Relaxed structures from a DFT study of interstitial H in amorphous In-Zn oxide (In:Zn = 1:3)

They can include metastable forms and reference structures, such as a clean host or a free molecule. Learned potentials proposed many of the starting structures, and made any amorphous part.

A periodic cell (HIn18O81Zn54, charge -1), relaxed in r2SCAN:
154
Lattice="12.4215 0 0 0 12.4215 0 0 0 12.4215" pbc="T T T"
In 9.349 1.009 0.03
O 3.206 7.328 0.054
Zn 1.25 7.63 0.134
Zn 7.376 4.131 0.158
Zn 4.745 11.175 0.23
O 10.356 6.62 0.304
O 0.895 9.695 0.419
In 3.813 5.234 0.481
O 10.358 11.67 0.544
O 5.946 0.344 0.601
O 1.827 4.469 0.624
Zn 1.072 2.523 0.696
Zn 10.556 4.59 0.759
O 5.402 9.312 0.759
O 0.21 0.743 0.893
In 4.612 1.902 0.967
In 1.927 12.093 1.388
O 7.597 7.072 1.503
O 8.156 10.715 1.528
O 2.693 1.689 1.656
O 11.834 3.424 1.73
O 8.774 4.279 1.661
O 5.216 3.7 1.768
O 0.481 6.929 1.79
Zn 11.055 7.562 1.792
O 8.718 1.23 1.972
Zn 6.186 5.785 1.963
In 3.986 8.334 1.961
In 7.106 9.03 2.069
O 3.75 11.295 2.107
Zn 7.239 12.376 2.101
O 4.352 6.294 2.345
Zn 11.626 1.448 2.4
In 0.789 4.975 2.424
Zn 0.565 9.451 2.396
Zn 10.041 11.038 2.352
O 11.049 9.341 2.65
Zn 8.706 5.938 2.752
Zn 8.615 2.854 3.021
O 2.282 8.681 3.081
O 1.113 11.23 3.188
O 10.293 6.68 3.399
O 10.78 0.012 3.546
Zn 2.27 2.34 3.499
O 2.517 4.291 3.476
Zn 5.153 3.051 3.558
O 5.538 8.705 3.567
Zn 4.391 12.388 3.61
O 8.204 8.973 3.814
O 6.344 12.078 3.792
O 7.093 5.813 3.867
O 0.502 1.76 3.961
Zn 2.668 10.385 4.042
O 6.985 2.552 4.091
Zn 3.978 5.611 4.099
O 3.919 1.705 4.296
O 0.106 4.726 4.449
In 10.077 8.556 4.525
Zn 0.167 12.309 4.49
O 9.764 2.71 4.692
Zn 5.92 10.343 4.697
Zn 9.538 0.736 4.754
Zn 1.64 7.841 4.774
Zn 11.742 2.978 4.915
Zn 11.285 6.089 4.929
Zn 6.92 4.303 5.029
In 7.025 7.673 5.009
O 4.941 4.285 5.119
O 4.13 11.072 5.094
Zn 6.658 0.973 5.249
Zn 1.826 4.673 5.329
O 12.13 7.905 5.294
O 2.797 6.475 5.446
O 1.912 9.518 5.79
O 10.328 10.153 5.842
O 8.288 0.242 6.062
Zn 4.066 2.794 6.078
O 8.899 7.502 6.065
O 6.888 9.66 6.254
In 12.332 9.835 6.349
O 10.619 5.233 6.449
O 0.291 11.916 6.354
O 5.746 6.879 6.56
Zn 3.453 10.284 6.702
O 5.444 1.58 6.766
O 11.501 2.56 6.844
O 2.474 3.643 6.787
O 7.559 3.997 6.811
In 9.566 3.351 6.881
H 0.311 7.069 6.921
In 8.657 10.766 6.903
Zn 3.819 7.098 7.077
Zn 11.554 0.711 7.386
Zn 6.437 5.425 7.624
In 9.481 6.496 7.788
O 0.53 6.641 7.772
O 4.357 8.926 7.792
Zn 11.868 4.746 7.926
In 6.411 8.441 8.038
Zn 2.323 5.426 8.072
In 6.751 2.436 8.197
Zn 1.632 2.512 8.215
O 10.2 11.87 8.227
Zn 4.443 0.587 8.254
O 3.225 11.499 8.271
O 0.225 9.797 8.405
Zn 1.284 11.642 8.423
O 8.757 2.23 8.646
O 0.575 0.999 8.708
O 10.054 4.614 8.723
O 7.574 6.743 8.658
O 7.884 9.9 8.774
O 0.985 4.26 8.924
O 3.381 2.033 9.033
O 5.909 4.201 9.091
Zn 0.514 8.039 9.242
O 6.171 0.66 9.291
O 10.503 7.506 9.33
Zn 3.932 10.02 9.419
Zn 11.25 10.724 9.424
Zn 9.313 0.568 9.512
Zn 6.885 11.279 9.809
Zn 9.135 8.754 9.926
Zn 4.273 3.568 9.951
O 5.439 7.471 10.067
O 2.398 8.97 10.082
In 3.372 7.078 10.246
In 9.509 3.557 10.383
Zn 6.593 5.827 10.371
O 0.314 11.536 10.59
Zn 12.412 1.085 10.656
O 5.334 10.489 10.657
Zn 2.97 1.232 10.816
O 10.519 1.614 10.803
O 3.223 4.993 10.763
O 0.652 6.799 10.833
Zn 11.057 6.438 10.878
O 10.406 9.88 10.911
In 1.038 4.529 11.005
O 8.223 12.155 10.995
Zn 6.482 1.221 11.204
O 1.373 2.366 11.188
O 8.332 5.255 11.157
Zn 1.859 10.446 11.203
O 11.29 4.473 11.331
O 4.685 2.227 11.372
Zn 6.008 8.75 11.404
O 7.963 8.703 11.53
O 7.959 2.512 11.645
O 2.977 11.95 11.854
Zn 8.865 10.495 12.071
Zn 8.501 6.932 12.207
Zn 11.758 10.71 12.154
O 5.855 5.374 12.288

A periodic cell (HIn18O81Zn54, charge -1), relaxed in HSE06:
154
Lattice="12.4215 0 0 0 12.4215 0 0 0 12.4215" pbc="T T T"
In 9.342 0.999 0.014
Zn 7.399 4.138 0.142
O 3.212 7.3 0.07
Zn 1.253 7.605 0.15
Zn 4.737 11.177 0.246
O 10.367 6.635 0.308
O 0.87 9.664 0.408
In 3.817 5.207 0.501
O 10.344 11.669 0.548
O 5.934 0.355 0.607
O 1.83 4.469 0.624
Zn 1.051 2.516 0.688
Zn 10.569 4.604 0.75
O 5.387 9.309 0.776
O 0.211 0.725 0.905
In 4.587 1.887 0.951
In 1.934 12.114 1.399
O 7.6 7.091 1.502
O 8.146 10.712 1.536
O 8.779 4.297 1.648
O 2.681 1.697 1.651
O 11.844 3.428 1.724
O 5.141 3.674 1.76
O 0.487 6.897 1.805
Zn 11.073 7.549 1.819
O 8.721 1.236 1.943
Zn 6.189 5.81 1.956
In 3.994 8.308 1.964
In 7.105 9.035 2.07
O 3.744 11.332 2.115
Zn 7.239 12.382 2.097
Zn 11.633 1.427 2.406
In 0.794 4.955 2.428
O 4.352 6.285 2.352
Zn 0.569 9.478 2.384
Zn 10.04 11.034 2.358
Zn 8.708 5.952 2.744
O 11.055 9.339 2.67
Zn 8.608 2.858 2.991
O 2.294 8.682 3.064
O 1.123 11.237 3.184
O 10.289 6.685 3.419
Zn 2.267 2.338 3.498
O 2.506 4.29 3.489
O 10.768 0.008 3.565
Zn 5.141 3.053 3.557
O 5.553 8.694 3.557
Zn 4.405 12.389 3.632
O 8.21 8.955 3.805
O 6.353 12.08 3.795
O 7.096 5.804 3.854
O 0.497 1.756 3.962
Zn 2.675 10.379 4.028
O 6.976 2.55 4.067
Zn 3.972 5.607 4.11
O 3.91 1.706 4.304
O 0.099 4.723 4.447
In 10.071 8.548 4.534
Zn 0.165 12.306 4.491
O 9.744 2.749 4.665
Zn 5.937 10.336 4.685
Zn 9.541 0.789 4.76
Zn 1.647 7.849 4.764
Zn 11.726 2.98 4.905
Zn 11.287 6.087 4.943
Zn 6.93 4.287 5.018
In 7.033 7.659 4.987
O 4.949 4.285 5.118
O 4.142 11.049 5.083
Zn 6.67 0.979 5.248
Zn 1.815 4.685 5.336
O 12.137 7.901 5.304
O 2.792 6.478 5.452
O 1.914 9.519 5.785
O 10.327 10.099 5.888
O 8.887 7.464 6.046
O 8.297 0.23 6.055
Zn 4.065 2.801 6.072
O 6.916 9.653 6.237
In 12.335 9.805 6.358
O 0.286 11.88 6.352
O 10.639 5.251 6.484
O 5.748 6.886 6.531
Zn 3.464 10.279 6.693
O 5.458 1.599 6.771
O 11.444 2.49 6.798
O 2.468 3.647 6.79
O 7.577 4.004 6.804
In 9.585 3.379 6.899
H 0.309 7.084 6.94
In 8.661 10.772 6.9
Zn 3.831 7.111 7.073
Zn 11.534 0.674 7.384
Zn 6.421 5.421 7.604
In 9.444 6.499 7.787
O 0.544 6.674 7.791
O 4.387 8.934 7.791
Zn 11.86 4.867 8.004
In 6.427 8.446 7.994
Zn 2.346 5.398 8.091
In 6.763 2.447 8.191
Zn 1.616 2.519 8.223
O 10.185 11.856 8.242
Zn 4.455 0.603 8.258
O 3.245 11.497 8.258
Zn 1.304 11.659 8.339
O 0.256 9.803 8.4
O 8.754 2.246 8.646
O 7.538 6.745 8.633
O 0.568 0.989 8.691
O 10.038 4.619 8.729
O 7.863 9.908 8.754
O 0.976 4.267 8.939
O 3.366 2.025 9.034
O 5.9 4.192 9.075
O 6.184 0.675 9.285
O 10.43 7.486 9.332
Zn 0.661 8.069 9.251
Zn 3.942 10.015 9.413
Zn 11.275 10.717 9.422
Zn 9.306 0.582 9.508
Zn 6.876 11.284 9.808
Zn 9.115 8.773 9.923
Zn 4.275 3.552 9.955
O 5.44 7.462 10.099
O 2.425 8.956 10.104
In 3.404 7.057 10.285
In 9.513 3.563 10.385
Zn 6.59 5.823 10.365
Zn 12.401 1.079 10.633
O 0.306 11.535 10.603
O 5.33 10.494 10.662
Zn 2.95 1.231 10.819
O 10.509 1.622 10.805
O 3.229 4.98 10.779
O 0.66 6.794 10.836
Zn 11.067 6.463 10.874
O 10.396 9.889 10.898
In 1.042 4.532 11.016
O 8.215 12.16 10.995
O 8.329 5.266 11.145
Zn 6.483 1.228 11.205
O 1.353 2.367 11.184
Zn 1.841 10.445 11.218
O 11.291 4.482 11.319
O 4.674 2.208 11.369
Zn 6.01 8.765 11.412
O 7.96 8.71 11.536
O 7.97 2.516 11.632
O 2.965 11.945 11.867
Zn 8.862 10.498 12.073
Zn 11.743 10.713 12.148
Zn 8.514 6.94 12.213
O 5.859 5.36 12.319

A periodic cell (In18O81Zn54), relaxed in r2SCAN:
153
Lattice="12.4215 0 0 0 12.4215 0 0 0 12.4215" pbc="T T T"
Zn 1.166 7.584 0.203
O 10.184 6.654 0.312
Zn 4.702 11.183 0.304
O 0.828 9.623 0.398
O 1.624 4.505 0.507
O 3.071 7.088 0.529
O 5.935 0.337 0.623
Zn 0.993 2.573 0.634
O 10.366 11.674 0.553
Zn 10.358 4.589 0.734
O 5.294 9.28 0.732
O 0.212 0.797 0.93
In 4.695 1.932 1.067
In 3.534 5.019 1.34
O 8.511 4.333 1.475
O 7.326 6.938 1.46
In 1.951 12.227 1.467
O 2.714 1.837 1.593
O 8.133 10.695 1.553
O 11.633 3.416 1.714
Zn 10.989 7.63 1.735
O 8.679 1.11 1.912
O 0.409 6.979 1.902
O 5.281 3.716 1.998
In 7.084 8.982 1.978
In 4.049 8.25 2.109
Zn 7.177 12.314 2.149
O 3.756 11.459 2.212
Zn 6.206 5.582 2.317
Zn 11.553 1.439 2.408
In 0.495 4.976 2.388
Zn 0.54 9.566 2.36
Zn 9.999 11.153 2.398
Zn 8.733 5.98 2.612
O 11.032 9.41 2.606
Zn 8.494 2.811 2.683
O 4.476 6.291 2.817
O 2.28 8.775 3.042
O 2.414 4.352 3.166
O 1.106 11.276 3.222
O 10.356 6.577 3.316
Zn 2.219 2.398 3.45
O 5.6 8.759 3.54
O 10.695 0.108 3.645
O 8.32 8.739 3.619
Zn 4.38 0.111 3.743
O 6.297 12.047 3.837
Zn 5.274 3.248 3.907
O 0.475 1.785 3.954
O 7.317 5.619 3.978
Zn 2.684 10.416 4.032
O 7.01 2.436 4.052
O 3.866 1.874 4.331
O 9.642 3.038 4.328
O 0.107 4.725 4.482
Zn 1.473 7.744 4.461
In 10.174 8.574 4.454
Zn 0.098 12.328 4.528
Zn 11.596 3.04 4.744
Zn 5.856 10.323 4.705
Zn 4.458 6.095 4.774
Zn 7.91 4 4.878
In 7.205 7.609 4.946
Zn 9.607 1.075 4.963
Zn 11.172 6.046 4.965
Zn 1.957 4.693 5.144
O 4.081 11.122 5.139
O 12.11 7.883 5.2
Zn 6.698 0.911 5.28
O 2.652 6.505 5.378
O 5.004 4.337 5.515
O 9.082 7.314 5.907
O 2.01 9.303 5.886
O 10.363 10.024 5.949
O 8.308 0.23 6.119
O 6.951 9.578 6.149
Zn 4.023 2.741 6.212
O 5.615 6.942 6.153
O 0.368 11.717 6.332
O 10.95 1.97 6.355
In 12.395 9.649 6.445
O 10.869 5.241 6.658
O 5.412 1.494 6.782
O 2.41 3.673 6.775
O 7.775 3.876 6.78
Zn 3.354 10.493 6.762
Zn 2.819 7.745 6.908
In 8.662 10.729 6.905
Zn 6.19 5.185 6.987
Zn 11.502 0.397 7.317
In 9.803 3.374 7.314
Zn 12.315 5.594 7.782
In 9.347 6.457 7.761
In 6.199 8.371 7.814
O 4.173 8.911 7.778
O 1.458 6.776 7.985
In 6.792 2.4 8.115
Zn 2.43 5.031 8.219
O 7.302 6.611 8.172
Zn 1.52 2.488 8.294
O 10.187 11.671 8.309
Zn 4.403 0.613 8.368
O 3.196 11.483 8.426
O 0.4 9.66 8.507
O 0.409 0.978 8.642
Zn 1.265 11.641 8.621
O 7.723 9.822 8.723
O 8.742 2.163 8.791
O 0.63 4.185 8.846
O 5.788 4.163 8.847
O 9.775 4.713 8.876
O 3.292 2.055 9.077
O 6.152 0.678 9.303
O 10.257 7.491 9.315
Zn 11.32 10.495 9.436
Zn 9.355 0.478 9.527
Zn 1.073 8.029 9.482
Zn 3.913 9.883 9.494
Zn 6.845 11.279 9.749
Zn 6.648 5.767 9.804
Zn 9.019 8.839 9.915
Zn 4.333 3.603 10.091
O 3.018 5.102 10.063
O 5.532 7.453 10.066
In 9.33 3.565 10.499
O 2.648 8.761 10.485
Zn 12.336 1.059 10.637
O 0.376 11.498 10.58
O 5.303 10.539 10.664
O 10.466 1.606 10.835
Zn 2.921 1.27 10.895
In 0.863 4.56 10.904
Zn 10.921 6.515 10.868
O 0.497 6.781 10.935
O 10.39 9.823 10.941
O 8.196 12.097 10.983
O 1.276 2.383 11.117
O 7.953 5.295 11.123
In 3.873 6.742 11.066
Zn 6.428 1.184 11.2
O 11.102 4.514 11.343
Zn 6.042 8.864 11.347
Zn 1.923 10.399 11.334
O 4.642 2.215 11.44
O 7.943 8.729 11.606
O 7.797 2.555 11.694
O 2.951 11.969 11.934
O 5.053 5.144 12.15
Zn 8.877 10.489 12.115
Zn 8.318 6.893 12.186
Zn 11.742 10.694 12.151
In 9.263 0.968 12.407
Zn 6.89 4.235 12.418
